Relaxed structures: Ni(111) on CaF2(110) (fluorite structure)

The metal film is strained to fit the substrate, and the learned potential PET-MAD placed it. DFT then relaxed the substrate's upper half and the film's two nearest planes, with the rest of the film rigid.

The substrate's slab alone (20 Ca and 40 F atoms), relaxed in r2SCAN+rVV10:
60
Lattice="3.8298 5.4162 0 -11.4894 5.4162 0 0 0 27.2811" pbc="T T F"
F -1.915 1.294 5.5
F -5.745 4.127 5.501
F -1.915 4.127 5.501
F 1.915 4.127 5.501
F -9.575 6.711 5.5
F -5.745 6.711 5.5
F -1.915 6.711 5.5
F -5.745 9.543 5.501
Ca 0 0.003 5.657
Ca -7.66 5.419 5.657
Ca -3.83 5.419 5.657
Ca 0 5.419 5.657
F 0 1.362 7.443
Ca -5.745 2.71 7.361
Ca -1.915 2.71 7.361
Ca 1.915 2.71 7.361
F -7.66 4.058 7.443
F -3.83 4.058 7.443
F 0 4.058 7.443
F -7.66 6.779 7.443
F -3.83 6.778 7.443
F 0 6.779 7.443
Ca -5.745 8.126 7.361
F -7.66 9.475 7.443
Ca 0 0 9.341
F -1.915 1.354 9.341
F -5.745 4.062 9.341
F -1.915 4.062 9.341
F 1.915 4.062 9.341
Ca -7.66 5.416 9.341
Ca -3.83 5.416 9.341
Ca 0 5.416 9.341
F -9.575 6.77 9.341
F -5.745 6.77 9.341
F -1.915 6.77 9.341
F -5.745 9.478 9.341
F 0 1.36 11.239
F -7.66 4.056 11.239
F -3.83 4.056 11.239
F 0 4.056 11.239
F -7.66 6.776 11.239
F -3.83 6.776 11.239
F 0 6.776 11.239
F -7.66 9.473 11.239
Ca -5.745 2.708 11.322
Ca -1.915 2.708 11.322
Ca 1.915 2.708 11.322
Ca -5.745 8.125 11.322
Ca 0 0.001 13.025
Ca -7.66 5.417 13.025
Ca -3.83 5.417 13.025
Ca 0 5.417 13.025
F -1.915 1.293 13.18
F -5.745 4.126 13.18
F -1.915 4.126 13.18
F 1.915 4.126 13.18
F -9.575 6.71 13.18
F -5.745 6.71 13.18
F -1.915 6.71 13.18
F -5.745 9.542 13.18

The strained film alone (64 Ni atoms), relaxed in r2SCAN+rVV10:
64
Lattice="3.8298 5.4162 0 -11.4894 5.4162 0 0 0 27.2811" pbc="T T F"
Ni -0.516 0.479 15.496
Ni -2.192 2.172 15.496
Ni 0.202 2.849 15.496
Ni -6.261 3.187 15.496
Ni -3.867 3.864 15.496
Ni -1.474 4.541 15.496
Ni -7.936 4.88 15.496
Ni 0.92 5.218 15.496
Ni -5.543 5.557 15.496
Ni -3.149 6.234 15.496
Ni -9.612 6.572 15.496
Ni -0.755 6.911 15.496
Ni -7.218 7.249 15.496
Ni -4.825 7.926 15.496
Ni -8.894 8.942 15.496
Ni -6.5 9.619 15.496
Ni 0.501 1.464 17.48
Ni -3.568 2.48 17.48
Ni -1.174 3.157 17.48
Ni 1.219 3.834 17.48
Ni -5.243 4.172 17.48
Ni -2.85 4.849 17.48
Ni -9.313 5.188 17.48
Ni -0.456 5.526 17.48
Ni -6.919 5.865 17.48
Ni 1.938 6.203 17.48
Ni -4.525 6.542 17.48
Ni -2.132 7.219 17.48
Ni -8.595 7.557 17.48
Ni -6.201 8.234 17.48
Ni -3.807 8.911 17.48
Ni -7.876 9.927 17.48
Ni -0.874 1.773 19.473
Ni 1.519 2.45 19.473
Ni -4.944 2.789 19.473
Ni -2.55 3.466 19.473
Ni -0.156 4.143 19.473
Ni -6.619 4.481 19.473
Ni 2.237 4.82 19.473
Ni -4.226 5.158 19.473
Ni -10.688 5.497 19.473
Ni -1.832 5.835 19.473
Ni -8.295 6.174 19.473
Ni 0.562 6.512 19.473
Ni -5.901 6.851 19.473
Ni -3.507 7.528 19.473
Ni -7.577 8.543 19.473
Ni -5.183 9.22 19.473
Ni -0.555 0.419 21.474
Ni -2.231 2.112 21.474
Ni 0.163 2.789 21.474
Ni -6.3 3.127 21.474
Ni -3.906 3.804 21.474
Ni -1.513 4.481 21.474
Ni -7.976 4.82 21.474
Ni 0.881 5.158 21.474
Ni -5.582 5.497 21.474
Ni -3.188 6.174 21.474
Ni -9.651 6.512 21.474
Ni -0.795 6.851 21.474
Ni -7.257 7.189 21.474
Ni -4.864 7.866 21.474
Ni -8.933 8.882 21.474
Ni -6.539 9.559 21.474
